Relaxed crystal structures

CsLuZnSe3 (Cmcm), relaxed in r2SCAN+rVV10:
{"group": "Cmcm", "cell": {"a": 4.062, "b": 15.828, "c": 10.728}, "sites": [["Cs", "4c", 0, 0.2582, 0.25], ["Lu", "4a", 0, 0, 0], ["Zn", "4c", 0, 0.5406, 0.25], ["Se", "4c", 0, 0.9459, 0.25], ["Se", "8f", 0, 0.3827, 0.5548]]}

BaLuCuSe3 (Cmcm), relaxed in r2SCAN+rVV10:
{"group": "Cmcm", "cell": {"a": 4.101, "b": 13.88, "c": 10.418}, "sites": [["Ba", "4c", 0, 0.2532, 0.25], ["Lu", "4a", 0, 0, 0], ["Cu", "4c", 0, 0.5333, 0.25], ["Se", "4c", 0, 0.9329, 0.25], ["Se", "8f", 0, 0.3668, 0.5574]]}

BaLuAuSe3 (Cmcm), relaxed in r2SCAN+rVV10:
{"group": "Cmcm", "cell": {"a": 4.168, "b": 14.057, "c": 10.559}, "sites": [["Ba", "4c", 0, 0.2474, 0.25], ["Lu", "4a", 0, 0, 0], ["Au", "4c", 0, 0.5392, 0.25], ["Se", "4c", 0, 0.9226, 0.25], ["Se", "8f", 0, 0.3638, 0.5439]]}

TlLuHgSe3 (Cmcm), relaxed in r2SCAN+rVV10:
{"group": "Cmcm", "cell": {"a": 4.121, "b": 14.395, "c": 10.887}, "sites": [["Tl", "4c", 0, 0.2625, 0.25], ["Lu", "4a", 0, 0, 0], ["Hg", "4c", 0, 0.5611, 0.25], ["Se", "4c", 0, 0.934, 0.25], ["Se", "8f", 0, 0.3666, 0.5346]]}

TlLuHgTe3 (Cmcm), relaxed in r2SCAN+rVV10:
{"group": "Cmcm", "cell": {"a": 4.368, "b": 15.129, "c": 11.487}, "sites": [["Tl", "4c", 0, 0.2415, 0.25], ["Lu", "4a", 0, 0, 0], ["Hg", "4c", 0, 0.5426, 0.25], ["Te", "4c", 0, 0.92, 0.25], ["Te", "8f", 0, 0.3625, 0.5432]]}

TlLuCdTe3 (Cmcm), relaxed in r2SCAN+rVV10:
{"group": "Cmcm", "cell": {"a": 4.385, "b": 15.138, "c": 11.515}, "sites": [["Tl", "4c", 0, 0.2429, 0.25], ["Lu", "4a", 0, 0, 0], ["Cd", "4c", 0, 0.5398, 0.25], ["Te", "4c", 0, 0.9212, 0.25], ["Te", "8f", 0, 0.3636, 0.5452]]}

TlLuZnTe3 (Cmcm), relaxed in r2SCAN+rVV10:
{"group": "Cmcm", "cell": {"a": 4.278, "b": 15.151, "c": 11.328}, "sites": [["Tl", "4c", 0, 0.2455, 0.25], ["Lu", "4a", 0, 0, 0], ["Zn", "4c", 0, 0.5377, 0.25], ["Te", "4c", 0, 0.9282, 0.25], ["Te", "8f", 0, 0.3656, 0.5571]]}
